Relaxed structures from a DFT study of one He atom in amorphous GeS2

They can include metastable forms, forms that only their symmetry keeps from distorting, and reference structures, such as a clean host or a free molecule. Many lattices were held, and may come from another functional. Learned potentials proposed many of the starting structures, and made any amorphous part.

A cell of the film with one added He (34 Ge, 1 He and 68 S atoms), relaxed in r2SCAN+rVV10:
103
Lattice="14.6854 0.0583 -0.0755 0.0581 14.6414 -0.42 -0.0757 -0.42 13.9816" pbc="T T T"
Ge 13.582 11.761 -0.189
S 0.345 10.083 0.06
S 9.803 14.111 0.448
S 7.575 11.139 0.501
Ge 7.582 13.349 0.522
S 8.099 6.064 0.557
S 14.551 13.579 0.649
S 11.718 10.992 0.847
He 3.267 1.001 0.876
Ge 7.431 3.971 0.947
Ge 1.58 7.254 1.122
S 3.043 8.947 1.122
S 9.297 3.024 1.808
S 2.382 5.378 2.039
Ge 10.891 12.666 1.965
S 3.199 12.22 2.08
S 5.615 3.872 2.228
Ge 8.953 0.974 2.54
Ge 7.733 7.013 2.549
S 5.612 7.618 2.493
S 14.61 7.672 2.492
Ge 1.103 12.868 2.49
S 6.933 0.053 2.62
Ge 8.031 10.607 2.631
S 9.174 8.706 2.711
Ge 2.461 10.237 2.851
S 12.211 14.047 3.046
S 0.416 10.966 3.447
Ge 0.756 5.76 3.52
S 9.475 12.04 3.543
S 13.944 4.189 3.692
S 6.231 11.017 3.838
S 0.866 0.197 3.975
S 4.63 14.223 4.077
Ge 6.495 4.344 4.21
S 8.337 5.594 4.165
Ge 5.398 8.979 4.252
Ge 10.507 0.607 4.431
S 3.258 9.335 4.739
S 7.213 2.432 5.14
S 11.514 2.43 5.169
Ge 2.641 0.363 5.295
S 4.882 5.289 5.433
Ge 5.29 1.377 5.635
S 3.353 2.49 5.574
S 1.345 5.936 5.662
Ge 14.281 4.618 5.86
S 6.546 8.532 6.08
S 11.876 11.606 6.146
S 14.014 8.562 6.261
S 9.708 -0.114 6.387
S 10.287 8.286 6.396
S 12.416 5.417 6.758
Ge 6.164 6.452 6.829
Ge 12.238 9.45 6.826
S 2.225 14.131 6.862
S 0.188 2.689 6.97
Ge 11.314 1.294 7.117
S 8.156 5.618 7.391
S 4.835 11.669 7.371
S 13.201 0.162 7.525
S 5.896 0.606 7.619
S 8.681 11.099 7.719
Ge 4.3 13.834 7.676
Ge 12.539 12.811 7.85
Ge 9.622 9.152 8.301
S 3.132 10.947 8.257
S 14.567 12.034 8.505
S 10.525 2.623 8.689
Ge 11.904 4.4 8.688
S 5.336 6.637 8.894
Ge 0.637 3.379 9.036
S 2.196 4.999 9.136
S 11.672 9.604 9.144
Ge 7.523 6.363 9.384
Ge 9.211 12.357 9.437
S 11.071 13.555 9.383
S 7.472 13.754 9.584
S 10.745 5.961 9.689
Ge 12.713 7.333 9.756
S 4.104 14.022 9.905
S 1.523 1.594 10.047
S 5.113 2.925 10.014
S 8.356 8.351 9.954
S 13.581 4.137 10.141
Ge 3.56 11.889 10.261
S 0.556 9.047 10.413
Ge 0.098 11.231 10.663
Ge 3.332 4.028 10.796
S 5.354 10.76 11.014
S 8.022 5.014 11.082
Ge 6.894 12.344 11.202
S 8.905 11.377 11.452
Ge 6.111 4.062 11.632
S 12.94 11.852 11.719
S 1.879 12.099 11.719
S 1.918 2.608 11.8
S 12.395 7.774 12.084
S 4.392 5.361 12.261
Ge 14.485 8.304 12.31
S 6.299 13.714 12.883
S 1.044 6.441 12.96
S 6.776 2.486 13.089

A cell of the film with one added He (34 Ge, 1 He and 68 S atoms), relaxed in r2SCAN+rVV10:
103
Lattice="14.6854 0.0583 -0.0755 0.0581 14.6414 -0.42 -0.0757 -0.42 13.9816" pbc="T T T"
Ge 13.595 11.757 -0.196
S 0.359 10.079 0.049
S 9.809 14.102 0.439
S 8.101 6.055 0.549
S 7.586 11.13 0.502
Ge 7.587 13.339 0.526
S 14.564 13.576 0.641
S 11.733 10.986 0.841
Ge 7.437 3.96 0.943
Ge 1.582 7.251 1.121
S 3.05 8.942 1.121
S 9.303 3.021 1.807
S 2.389 5.381 2.047
Ge 10.901 12.659 1.955
S 3.209 12.216 2.073
S 5.62 3.865 2.223
Ge 8.968 0.967 2.533
Ge 7.74 7.005 2.542
S 5.622 7.621 2.489
S 14.611 7.671 2.49
Ge 1.113 12.866 2.486
S 6.951 0.041 2.63
Ge 8.049 10.599 2.631
S 9.187 8.694 2.698
Ge 2.467 10.235 2.846
S 12.228 14.039 3.032
S 0.423 10.966 3.441
Ge 0.762 5.765 3.525
S 9.495 12.031 3.541
S 13.949 4.197 3.702
S 6.253 11.014 3.846
S 0.878 0.197 3.966
S 4.638 14.22 4.079
Ge 6.497 4.341 4.205
S 8.341 5.59 4.161
Ge 5.407 8.98 4.252
Ge 10.527 0.602 4.42
S 3.267 9.342 4.736
S 7.216 2.433 5.14
S 11.534 2.424 5.161
Ge 2.647 0.361 5.292
S 4.88 5.291 5.417
Ge 5.295 1.377 5.636
S 3.357 2.488 5.571
S 1.344 5.953 5.669
Ge 14.286 4.629 5.869
S 6.539 8.528 6.088
S 13.991 8.562 6.246
S 11.858 11.606 6.157
S 9.717 -0.115 6.371
S 10.267 8.285 6.4
S 12.419 5.428 6.764
Ge 6.155 6.445 6.825
Ge 12.219 9.447 6.826
S 2.226 14.131 6.858
S 0.195 2.695 6.971
Ge 11.318 1.292 7.109
S 8.149 5.612 7.385
S 4.837 11.667 7.36
S 13.203 0.161 7.534
S 5.9 0.602 7.619
S 8.666 11.095 7.728
Ge 4.302 13.831 7.671
Ge 12.537 12.809 7.856
S 3.134 10.94 8.245
Ge 9.605 9.147 8.307
S 14.566 12.022 8.497
S 10.514 2.625 8.669
Ge 11.898 4.398 8.685
S 5.325 6.614 8.891
Ge 0.628 3.372 9.045
S 11.658 9.595 9.148
S 2.19 4.987 9.157
Ge 7.513 6.349 9.38
Ge 9.209 12.357 9.439
S 11.069 13.557 9.387
S 7.474 13.758 9.594
S 10.737 5.954 9.692
Ge 12.703 7.328 9.76
S 4.1 14.015 9.9
S 5.103 2.903 10.018
S 8.335 8.342 9.958
S 1.507 1.58 10.053
S 13.567 4.126 10.145
Ge 3.561 11.88 10.249
S 0.549 9.036 10.403
Ge 0.1 11.222 10.655
Ge 3.325 4.006 10.809
S 5.356 10.754 11.002
S 8.02 4.992 11.07
Ge 6.893 12.339 11.203
S 8.903 11.371 11.451
Ge 6.111 4.038 11.63
S 12.946 11.848 11.715
S 1.883 12.085 11.709
S 1.904 2.589 11.808
S 12.396 7.77 12.089
He 10.44 1.669 12.268
S 4.396 5.339 12.266
Ge 14.489 8.296 12.306
S 6.292 13.696 12.892
S 1.052 6.436 12.958
S 6.789 2.47 13.087

A cell of the film with one added He (34 Ge, 1 He and 68 S atoms), relaxed in r2SCAN+rVV10:
103
Lattice="14.6854 0.0583 -0.0755 0.0581 14.6414 -0.42 -0.0757 -0.42 13.9816" pbc="T T T"
Ge 13.589 11.765 -0.201
S 0.352 10.086 0.048
S 9.811 14.106 0.445
S 7.588 11.13 0.498
Ge 7.592 13.34 0.522
S 8.103 6.056 0.555
S 14.562 13.582 0.635
S 11.728 10.994 0.839
Ge 7.435 3.963 0.948
Ge 1.575 7.258 1.124
S 3.045 8.946 1.115
S 9.302 3.019 1.807
S 2.375 5.385 2.05
Ge 10.902 12.664 1.962
S 3.209 12.22 2.068
S 5.618 3.865 2.227
Ge 8.96 0.969 2.538
Ge 7.74 7.007 2.547
S 5.62 7.613 2.489
S 14.603 7.682 2.491
Ge 1.113 12.869 2.478
S 6.943 0.042 2.621
Ge 8.046 10.597 2.628
S 9.188 8.695 2.707
Ge 2.472 10.239 2.843
S 12.221 14.046 3.042
S 0.426 10.969 3.437
Ge 0.746 5.774 3.527
S 9.489 12.032 3.54
S 13.932 4.206 3.702
S 6.245 11.011 3.833
S 0.876 0.198 3.962
S 4.636 14.216 4.076
Ge 6.498 4.338 4.209
S 8.341 5.587 4.164
Ge 5.407 8.975 4.248
Ge 10.516 0.604 4.428
S 3.267 9.338 4.732
S 7.217 2.426 5.139
S 11.52 2.431 5.164
Ge 2.646 0.358 5.289
S 4.883 5.284 5.427
Ge 5.294 1.371 5.634
S 3.357 2.485 5.57
S 1.339 5.95 5.668
Ge 14.278 4.628 5.87
S 6.549 8.524 6.078
S 11.864 11.611 6.149
S 14.008 8.572 6.26
S 9.715 -0.114 6.382
S 10.284 8.285 6.396
S 12.414 5.425 6.77
Ge 6.162 6.445 6.826
Ge 12.231 9.456 6.828
S 2.226 14.126 6.856
S 0.185 2.693 6.972
Ge 11.314 1.299 7.113
S 8.152 5.61 7.391
S 4.836 11.661 7.362
S 13.201 0.167 7.528
S 5.898 0.599 7.618
S 8.673 11.092 7.722
Ge 4.301 13.826 7.67
Ge 12.535 12.816 7.85
S 3.134 10.936 8.248
Ge 9.615 9.145 8.302
S 14.565 12.032 8.495
S 10.515 2.624 8.684
Ge 11.896 4.399 8.694
S 5.33 6.625 8.891
Ge 0.626 3.366 9.046
S 11.664 9.602 9.146
S 2.189 4.981 9.155
Ge 7.517 6.353 9.383
Ge 9.21 12.349 9.438
S 11.067 13.554 9.385
S 7.47 13.745 9.588
S 10.737 5.957 9.699
Ge 12.705 7.33 9.757
S 4.104 14.011 9.9
S 5.101 2.9 10.024
S 8.349 8.342 9.956
S 1.503 1.576 10.055
S 13.569 4.124 10.149
Ge 3.563 11.876 10.253
S 0.553 9.039 10.402
Ge 0.099 11.224 10.65
Ge 3.322 4.002 10.812
S 5.355 10.749 11.01
S 8.015 4.998 11.077
Ge 6.894 12.333 11.205
S 8.906 11.367 11.453
Ge 6.106 4.044 11.633
S 12.944 11.854 11.708
S 1.881 12.087 11.709
S 1.905 2.584 11.81
S 12.394 7.775 12.083
S 4.386 5.339 12.27
Ge 14.486 8.302 12.304
S 6.301 13.7 12.887
S 1.041 6.439 12.962
S 6.781 2.474 13.092
He 12.443 3.393 13.807

A cell of the film with one added He (34 Ge, 1 He and 68 S atoms), relaxed in r2SCAN+rVV10:
103
Lattice="14.6854 0.0583 -0.0755 0.0581 14.6414 -0.42 -0.0757 -0.42 13.9816" pbc="T T T"
Ge 13.604 11.807 -0.195
S 0.372 10.132 0.045
S 9.822 14.134 0.445
S 7.61 11.159 0.493
Ge 7.603 13.368 0.522
S 8.093 6.084 0.551
S 14.571 13.624 0.649
S 11.747 11.023 0.841
Ge 7.421 3.992 0.946
He 2.953 1.358 1.024
Ge 1.597 7.296 1.105
S 3.062 8.989 1.12
S 9.298 3.046 1.788
S 2.385 5.412 2.018
Ge 10.91 12.69 1.961
S 3.211 12.263 2.077
S 5.62 3.888 2.244
Ge 8.967 0.999 2.534
Ge 7.742 7.036 2.545
S 5.622 7.643 2.494
S 14.621 7.719 2.467
Ge 1.115 12.91 2.496
S 6.955 0.063 2.627
Ge 8.055 10.63 2.626
S 9.19 8.724 2.704
Ge 2.477 10.28 2.848
S 12.229 14.073 3.043
S 0.431 11.004 3.446
Ge 0.755 5.802 3.492
S 9.502 12.057 3.542
S 13.924 4.25 3.665
S 6.248 11.05 3.821
S 0.876 0.237 3.983
S 4.64 14.27 4.066
Ge 6.512 4.373 4.219
S 8.356 5.619 4.159
Ge 5.414 9.014 4.247
Ge 10.522 0.633 4.423
S 3.276 9.38 4.737
S 7.233 2.464 5.15
S 11.525 2.462 5.153
Ge 2.654 0.401 5.298
S 4.901 5.323 5.439
Ge 5.307 1.411 5.64
S 3.369 2.525 5.602
S 1.346 5.98 5.632
Ge 14.28 4.666 5.832
S 6.57 8.569 6.07
S 11.885 11.646 6.156
S 14.033 8.611 6.271
S 9.723 -0.081 6.379
S 10.307 8.322 6.405
S 12.421 5.462 6.745
Ge 6.183 6.493 6.828
Ge 12.255 9.492 6.836
S 0.19 2.727 6.923
S 2.242 14.145 6.855
Ge 11.325 1.332 7.104
S 8.175 5.657 7.389
S 4.854 11.688 7.37
S 13.214 0.206 7.519
S 5.921 0.615 7.611
S 8.692 11.125 7.726
Ge 4.318 13.853 7.671
Ge 12.554 12.857 7.853
Ge 9.638 9.181 8.312
S 3.151 10.965 8.258
S 14.588 12.093 8.507
S 10.534 2.664 8.672
Ge 11.923 4.434 8.673
S 5.355 6.674 8.893
Ge 0.659 3.402 8.989
S 2.226 5.014 9.082
S 11.686 9.64 9.155
Ge 7.541 6.39 9.385
Ge 9.227 12.393 9.435
S 11.083 13.6 9.383
S 7.487 13.788 9.587
S 10.766 5.983 9.696
Ge 12.724 7.366 9.764
S 4.118 14.046 9.9
S 1.543 1.615 9.999
S 5.137 2.946 9.989
S 8.379 8.373 9.969
S 13.611 4.157 10.109
Ge 3.58 11.911 10.26
S 0.554 9.09 10.397
Ge 0.114 11.275 10.658
Ge 3.349 4.05 10.754
S 5.377 10.789 11.015
S 8.034 5.032 11.08
Ge 6.914 12.377 11.204
S 8.926 11.412 11.451
Ge 6.116 4.084 11.618
S 12.96 11.906 11.716
S 1.902 12.123 11.72
S 1.93 2.633 11.752
S 12.409 7.813 12.091
S 4.394 5.388 12.224
Ge 14.5 8.35 12.302
S 1.071 6.493 12.94
S 6.316 13.738 12.889
S 6.743 2.511 13.092

A cell of the film with one added He (34 Ge, 1 He and 68 S atoms), relaxed in r2SCAN+rVV10:
103
Lattice="14.6854 0.0583 -0.0755 0.0581 14.6414 -0.42 -0.0757 -0.42 13.9816" pbc="T T T"
Ge 13.589 11.773 -0.194
S 0.364 10.106 0.056
S 9.794 14.112 0.437
S 8.005 6.101 0.599
He 4.64 6.319 0.606
S 7.523 11.152 0.562
Ge 7.568 13.362 0.552
S 14.552 13.595 0.637
S 11.725 11.001 0.842
Ge 7.385 3.989 0.974
Ge 1.573 7.283 1.134
S 3.051 8.962 1.162
S 9.284 3.055 1.79
Ge 10.898 12.677 1.955
S 2.329 5.39 2.057
S 3.194 12.237 2.071
S 5.598 3.85 2.294
Ge 8.972 0.999 2.521
S 14.59 7.726 2.483
Ge 1.099 12.89 2.486
S 6.95 0.092 2.635
Ge 7.716 7.037 2.616
S 5.612 7.684 2.636
S 9.17 8.722 2.746
Ge 8.031 10.629 2.683
Ge 2.468 10.265 2.881
S 12.219 14.064 3.028
Ge 0.685 5.791 3.502
S 0.416 10.993 3.455
S 13.827 4.262 3.638
S 9.5 12.061 3.551
S 6.276 11.075 3.948
S 0.859 0.225 3.959
S 4.614 14.29 3.954
S 8.34 5.592 4.199
Ge 6.494 4.344 4.263
Ge 10.51 0.615 4.419
Ge 5.413 9.054 4.375
S 3.255 9.405 4.795
S 7.212 2.441 5.202
S 11.504 2.438 5.168
Ge 2.64 0.348 5.273
S 4.88 5.298 5.476
Ge 5.291 1.353 5.63
S 1.293 5.908 5.64
S 3.344 2.452 5.702
Ge 14.21 4.612 5.809
S 6.531 8.558 6.205
S 13.991 8.561 6.241
S 11.843 11.595 6.163
S 9.712 -0.115 6.371
S 10.268 8.269 6.423
S 0.095 2.626 6.827
S 12.373 5.414 6.754
Ge 12.219 9.439 6.83
S 2.247 13.943 6.756
Ge 6.165 6.448 6.874
Ge 11.317 1.289 7.108
S 8.164 5.607 7.415
S 4.86 11.544 7.412
S 13.196 0.14 7.515
S 5.944 0.425 7.533
Ge 4.311 13.713 7.624
S 8.67 11.072 7.765
Ge 12.526 12.8 7.859
Ge 9.62 9.125 8.337
S 3.143 10.845 8.295
S 14.56 12.024 8.498
S 10.544 2.604 8.7
Ge 11.926 4.379 8.687
Ge 0.638 3.248 8.89
S 2.295 4.768 8.885
S 5.343 6.578 8.942
S 11.678 9.583 9.157
Ge 7.537 6.324 9.418
S 11.065 13.55 9.395
Ge 9.208 12.344 9.469
S 7.468 13.741 9.61
S 10.784 5.918 9.741
Ge 12.727 7.319 9.773
S 4.098 13.973 9.847
S 1.473 1.429 9.878
S 5.269 2.768 9.916
S 8.368 8.312 9.996
S 13.667 4.103 10.059
Ge 3.562 11.851 10.27
S 0.561 9.055 10.408
Ge 3.404 3.828 10.564
Ge 0.099 11.237 10.66
S 8.036 4.976 11.116
S 5.356 10.746 11.055
Ge 6.89 12.337 11.235
S 8.902 11.373 11.49
S 1.98 2.445 11.6
Ge 6.122 3.982 11.568
S 12.94 11.856 11.714
S 1.877 12.107 11.717
S 4.332 5.247 12.011
S 12.415 7.777 12.096
Ge 14.504 8.319 12.313
S 6.283 13.711 12.906
S 1.078 6.471 12.963
S 6.706 2.479 13.133

A cell of the film with one added He (34 Ge, 1 He and 68 S atoms), relaxed in r2SCAN+rVV10:
103
Lattice="13.7177 0.3392 -0.3942 0.3244 13.7285 0.0822 -0.3886 0.0841 14.7193" pbc="T T T"
S 13.069 2.54 0.146
S 10.048 8.081 0.114
S 12.763 10.088 0.079
S 2.181 10.749 0.218
Ge 4.947 7.486 0.396
S 2.893 6.571 0.621
S 6.864 6.407 0.73
S 10.313 4.481 0.9
Ge 8.657 13.214 0.936
Ge 8.629 3.076 1.212
S 13.03 6.644 1.291
S 9.382 11.208 1.35
S 2.521 0.419 1.409
S 9.921 1.063 1.411
S 4.481 3.476 1.432
Ge 11.884 8.573 1.371
S 6.46 0.441 1.614
S 5.158 9.241 1.753
S 13.258 13.021 2.131
Ge 0.448 1.053 2.302
Ge 3.387 5.212 2.288
S 11.169 3.924 2.672
S 7.611 3.679 3.09
S 9.29 6.832 3.35
Ge 11.617 13.808 3.282
S 1.632 4.359 3.382
S 11.787 9.297 3.48
Ge 0.382 6.184 3.64
S 4.868 6.18 3.667
Ge 6.383 0.285 3.825
Ge 9.433 4.698 3.911
S 1.562 8.02 4.132
S 4.568 1.512 4.162
S 6.159 11.884 4.188
S 10.482 12.14 4.21
S 11.858 1.712 4.614
Ge 11.047 7.492 4.555
S 12.732 6.073 4.966
Ge 3.537 7.417 5.004
S 8.042 1.097 5.09
S 3.907 9.673 5.325
Ge 9.435 13.037 5.958
S 9.661 4.381 6.103
S 6.811 6.857 6.229
S 0.219 12.068 6.258
Ge 12.377 0.422 6.371
Ge 4.632 1.756 6.363
Ge 6.225 11.854 6.394
S 10.191 8.066 6.531
S 2.475 2.208 6.652
S 6.099 3.431 6.805
S 3.305 6.236 6.891
Ge 8.85 6.314 6.941
S 8.328 11.414 7.02
S 4.894 10.129 7.071
Ge 5.378 5.492 7.311
S 10.831 13.649 7.551
S 5.852 13.767 7.589
S 13.311 1.708 7.93
Ge 0.954 11.553 8.306
Ge 1.809 1.058 8.444
S 1.48 9.395 8.413
S 2.802 12.691 8.767
S 13.386 5.024 8.991
S 10.361 3.139 9.114
S 9.053 6.303 9.155
S 5.365 5.902 9.51
S 12.017 8.451 9.515
S 13.14 11.965 9.556
S 2.653 2.33 10.042
Ge 0.027 9.497 10.119
He 6.574 9.639 10.136
Ge 7.373 5.228 10.206
S 7.128 3.01 10.407
Ge 12.026 3.91 10.367
Ge 13.016 6.682 10.433
S 9.427 13.717 10.478
Ge 9.187 2.198 10.738
S 12.964 2.06 11.175
S 1.309 7.025 11.578
S 11.65 5.575 11.821
S 0.919 8.982 12.096
Ge 2.286 1.652 12.157
S 7.886 6.201 12.173
S 9.603 10.678 12.26
Ge 9.801 12.89 12.513
S 1.646 13.408 12.56
S 4.512 5.183 12.715
S 9.882 2.807 12.758
S 4.316 1.645 13.113
Ge 11.82 1.724 13.088
Ge 11.292 9.02 13.077
S 1.507 3.467 13.235
S 4.342 8.657 13.189
S 11.79 13.241 13.398
S 7.91 13.58 13.492
Ge 6.509 5.226 13.625
Ge 3.59 3.567 13.973
S 6.94 3.08 14.142
S 4.741 12.265 14.099
Ge 8.152 10.044 14.253
Ge 2.598 12.878 14.524
Ge 3.93 10.309 14.646

A cell of the film with one added He (34 Ge, 1 He and 68 S atoms), relaxed in r2SCAN+rVV10:
103
Lattice="13.7177 0.3392 -0.3942 0.3244 13.7285 0.0822 -0.3886 0.0841 14.7193" pbc="T T T"
S 13.07 2.558 0.149
S 10.054 8.092 0.114
S 12.771 10.102 0.088
S 2.186 10.755 0.232
Ge 4.951 7.495 0.399
S 2.896 6.582 0.623
S 6.866 6.413 0.732
S 10.316 4.497 0.904
Ge 8.661 13.227 0.936
Ge 8.632 3.092 1.214
S 13.031 6.656 1.294
S 9.387 11.221 1.348
S 2.521 0.431 1.411
S 9.922 1.08 1.412
S 4.481 3.482 1.433
Ge 11.887 8.585 1.375
S 6.463 0.454 1.614
S 5.163 9.247 1.761
S 13.263 13.044 2.133
Ge 0.452 1.073 2.301
Ge 3.389 5.22 2.288
S 11.17 3.938 2.675
S 7.612 3.692 3.092
Ge 11.62 13.829 3.283
S 1.633 4.37 3.383
S 9.29 6.845 3.353
S 11.785 9.309 3.483
Ge 0.385 6.195 3.642
S 4.871 6.187 3.667
Ge 6.382 0.297 3.824
Ge 9.433 4.71 3.916
S 1.566 8.031 4.132
S 4.566 1.523 4.161
S 6.154 11.896 4.185
S 10.487 12.159 4.206
S 11.862 1.73 4.617
Ge 11.047 7.504 4.557
S 12.733 6.086 4.968
Ge 3.54 7.424 5.004
S 8.04 1.109 5.088
S 3.913 9.681 5.321
Ge 9.434 13.05 5.954
S 9.663 4.393 6.106
S 6.812 6.865 6.232
S 0.215 12.078 6.256
Ge 12.376 0.435 6.373
Ge 4.632 1.765 6.362
Ge 6.224 11.864 6.39
S 10.193 8.078 6.535
S 2.475 2.216 6.653
S 6.1 3.438 6.802
S 3.306 6.241 6.888
Ge 8.851 6.327 6.946
S 8.328 11.424 7.011
S 4.897 10.14 7.068
Ge 5.38 5.499 7.312
S 10.828 13.665 7.549
S 5.851 13.775 7.586
S 13.312 1.714 7.935
Ge 0.95 11.562 8.303
Ge 1.81 1.063 8.443
S 1.475 9.404 8.41
S 2.802 12.696 8.763
S 13.398 5.032 9
S 10.366 3.153 9.118
S 9.056 6.314 9.159
S 5.365 5.903 9.511
S 12.018 8.457 9.52
S 13.137 11.974 9.553
S 2.659 2.33 10.044
Ge 0.025 9.507 10.118
Ge 7.375 5.238 10.207
He 5.871 10.857 10.236
S 7.133 3.018 10.405
Ge 12.034 3.918 10.372
Ge 13.019 6.692 10.439
S 9.44 13.727 10.48
Ge 9.192 2.209 10.74
S 12.966 2.065 11.18
S 1.307 7.04 11.593
S 11.654 5.583 11.825
S 0.916 9 12.098
Ge 2.291 1.654 12.159
S 7.887 6.208 12.174
S 9.615 10.686 12.262
Ge 9.807 12.9 12.516
S 1.648 13.412 12.566
S 4.514 5.19 12.717
S 9.885 2.818 12.761
S 4.321 1.65 13.115
Ge 11.821 1.735 13.094
Ge 11.307 9.033 13.083
S 1.51 3.471 13.234
S 4.347 8.669 13.195
S 11.794 13.253 13.407
S 7.913 13.588 13.491
Ge 6.511 5.235 13.626
Ge 3.593 3.573 13.973
S 6.943 3.089 14.145
S 4.744 12.275 14.112
Ge 8.162 10.056 14.247
Ge 2.599 12.883 14.531
Ge 3.936 10.317 14.656

A cell of the film with one added He (34 Ge, 1 He and 68 S atoms), relaxed in r2SCAN+rVV10:
103
Lattice="13.7177 0.3392 -0.3942 0.3244 13.7285 0.0822 -0.3886 0.0841 14.7193" pbc="T T T"
S 10.05 8.101 0.113
S 12.769 10.107 0.085
S 13.064 2.565 0.155
S 2.181 10.768 0.234
Ge 4.943 7.505 0.402
S 2.888 6.591 0.624
S 6.86 6.425 0.731
S 10.311 4.505 0.903
Ge 8.658 13.236 0.937
Ge 8.627 3.101 1.213
S 13.027 6.664 1.294
S 9.383 11.229 1.348
S 2.517 0.442 1.412
S 9.918 1.088 1.414
S 4.476 3.493 1.434
Ge 11.883 8.594 1.373
S 6.46 0.465 1.612
S 5.154 9.255 1.765
S 13.258 13.047 2.135
Ge 0.447 1.077 2.306
Ge 3.382 5.229 2.29
S 11.163 3.949 2.676
S 7.606 3.704 3.089
Ge 11.616 13.833 3.284
S 1.627 4.379 3.386
S 9.284 6.859 3.35
S 11.783 9.32 3.481
Ge 0.379 6.205 3.644
S 4.864 6.197 3.668
Ge 6.378 0.311 3.823
Ge 9.425 4.724 3.913
S 1.56 8.041 4.134
S 4.562 1.537 4.16
S 6.15 11.911 4.184
S 10.479 12.166 4.208
S 11.857 1.737 4.617
Ge 11.041 7.517 4.556
S 12.725 6.098 4.969
Ge 3.536 7.439 5.003
S 8.036 1.121 5.088
S 3.913 9.695 5.314
Ge 9.429 13.061 5.955
S 9.654 4.406 6.104
S 6.806 6.88 6.232
S 0.212 12.088 6.262
Ge 12.371 0.444 6.375
Ge 4.626 1.778 6.361
Ge 6.218 11.878 6.389
S 10.186 8.091 6.533
S 2.468 2.226 6.654
S 6.094 3.453 6.8
S 3.302 6.259 6.89
Ge 8.844 6.34 6.945
S 8.321 11.436 7.012
S 4.886 10.158 7.067
Ge 5.375 5.513 7.312
S 10.822 13.675 7.55
S 5.847 13.79 7.584
S 13.306 1.727 7.936
Ge 0.944 11.573 8.31
Ge 1.804 1.077 8.446
S 1.466 9.414 8.418
S 2.793 12.709 8.772
S 13.39 5.044 9.006
S 10.361 3.162 9.12
S 9.05 6.323 9.158
S 5.361 5.915 9.511
S 12.005 8.466 9.522
S 13.127 11.986 9.557
S 2.653 2.345 10.046
Ge 0.011 9.518 10.122
Ge 7.371 5.246 10.206
S 7.129 3.027 10.406
Ge 12.026 3.927 10.376
Ge 13.007 6.703 10.445
He 6.093 11.539 10.447
S 9.438 13.735 10.482
Ge 9.187 2.216 10.742
S 12.96 2.075 11.183
S 1.294 7.053 11.599
S 11.643 5.591 11.83
S 0.901 9.013 12.103
Ge 2.286 1.666 12.161
S 7.882 6.218 12.174
S 9.615 10.695 12.261
Ge 9.805 12.909 12.518
S 1.646 13.422 12.565
S 4.507 5.201 12.717
S 9.878 2.826 12.764
S 4.316 1.662 13.117
Ge 11.816 1.745 13.098
Ge 11.303 9.038 13.081
S 1.504 3.482 13.237
S 4.337 8.68 13.198
S 11.791 13.262 13.409
S 7.91 13.596 13.492
Ge 6.505 5.246 13.625
Ge 3.586 3.585 13.975
S 6.938 3.1 14.144
S 4.741 12.283 14.115
Ge 8.16 10.066 14.245
Ge 2.597 12.894 14.532
Ge 3.93 10.327 14.66

A cell of the film with one added He (34 Ge, 1 He and 68 S atoms), relaxed in r2SCAN+rVV10:
103
Lattice="13.7177 0.3392 -0.3942 0.3244 13.7285 0.0822 -0.3886 0.0841 14.7193" pbc="T T T"
S 13.061 2.551 0.139
S 10.05 8.08 0.112
S 12.765 10.091 0.083
S 2.179 10.758 0.218
Ge 4.944 7.49 0.397
S 2.891 6.573 0.621
S 6.86 6.409 0.732
S 10.312 4.483 0.903
Ge 8.659 13.213 0.934
Ge 8.627 3.077 1.214
S 13.03 6.647 1.293
S 9.385 11.208 1.347
S 2.513 0.446 1.375
S 9.921 1.065 1.41
S 4.479 3.475 1.427
Ge 11.884 8.575 1.372
S 6.461 0.438 1.614
S 5.151 9.244 1.756
S 13.262 13.035 2.123
Ge 0.447 1.07 2.291
Ge 3.386 5.211 2.286
S 11.167 3.925 2.674
S 7.61 3.679 3.092
Ge 11.619 13.812 3.279
S 1.631 4.36 3.381
S 9.288 6.833 3.351
S 11.785 9.298 3.481
Ge 0.384 6.186 3.642
S 4.87 6.173 3.667
Ge 6.389 0.281 3.825
Ge 9.431 4.699 3.915
S 1.569 8.019 4.134
S 4.573 1.508 4.16
S 6.176 11.877 4.189
S 10.487 12.144 4.208
He 2.712 12.367 4.192
S 11.861 1.714 4.614
Ge 11.045 7.493 4.556
S 12.732 6.077 4.968
Ge 3.54 7.404 5.01
S 8.046 1.098 5.088
S 3.92 9.655 5.339
Ge 9.438 13.038 5.958
S 9.662 4.383 6.106
S 6.808 6.85 6.232
S 0.196 12.055 6.27
Ge 12.371 0.425 6.374
Ge 4.634 1.749 6.361
Ge 6.233 11.846 6.397
S 10.189 8.067 6.532
S 2.476 2.201 6.644
S 6.101 3.421 6.81
S 3.302 6.217 6.891
Ge 8.848 6.316 6.946
S 8.336 11.415 7.023
S 4.913 10.117 7.081
Ge 5.378 5.482 7.314
S 10.826 13.658 7.555
S 5.854 13.761 7.588
S 13.312 1.71 7.929
Ge 0.947 11.551 8.314
Ge 1.809 1.056 8.439
S 1.477 9.393 8.421
S 2.799 12.688 8.762
S 13.389 5.024 8.996
S 10.358 3.143 9.114
S 9.052 6.306 9.159
S 5.362 5.898 9.511
S 12.016 8.448 9.52
S 13.138 11.963 9.567
S 2.657 2.331 10.033
Ge 0.024 9.495 10.127
Ge 7.371 5.232 10.208
S 7.125 3.012 10.407
Ge 12.024 3.91 10.368
Ge 13.015 6.681 10.439
S 9.429 13.718 10.478
Ge 9.183 2.2 10.737
S 12.962 2.058 11.173
S 1.307 7.024 11.587
S 11.649 5.573 11.825
Ge 2.289 1.652 12.147
S 0.916 8.98 12.104
S 7.884 6.202 12.175
S 9.607 10.675 12.258
Ge 9.801 12.889 12.511
S 1.653 13.405 12.538
S 4.511 5.186 12.714
S 9.878 2.806 12.758
S 4.318 1.647 13.105
Ge 11.816 1.724 13.085
Ge 11.299 9.022 13.079
S 1.507 3.465 13.227
S 4.342 8.662 13.192
S 11.79 13.241 13.398
S 7.91 13.577 13.491
Ge 6.507 5.229 13.626
Ge 3.589 3.567 13.968
S 6.938 3.081 14.144
S 4.74 12.269 14.101
Ge 8.157 10.044 14.246
Ge 2.595 12.883 14.508
Ge 3.929 10.313 14.648
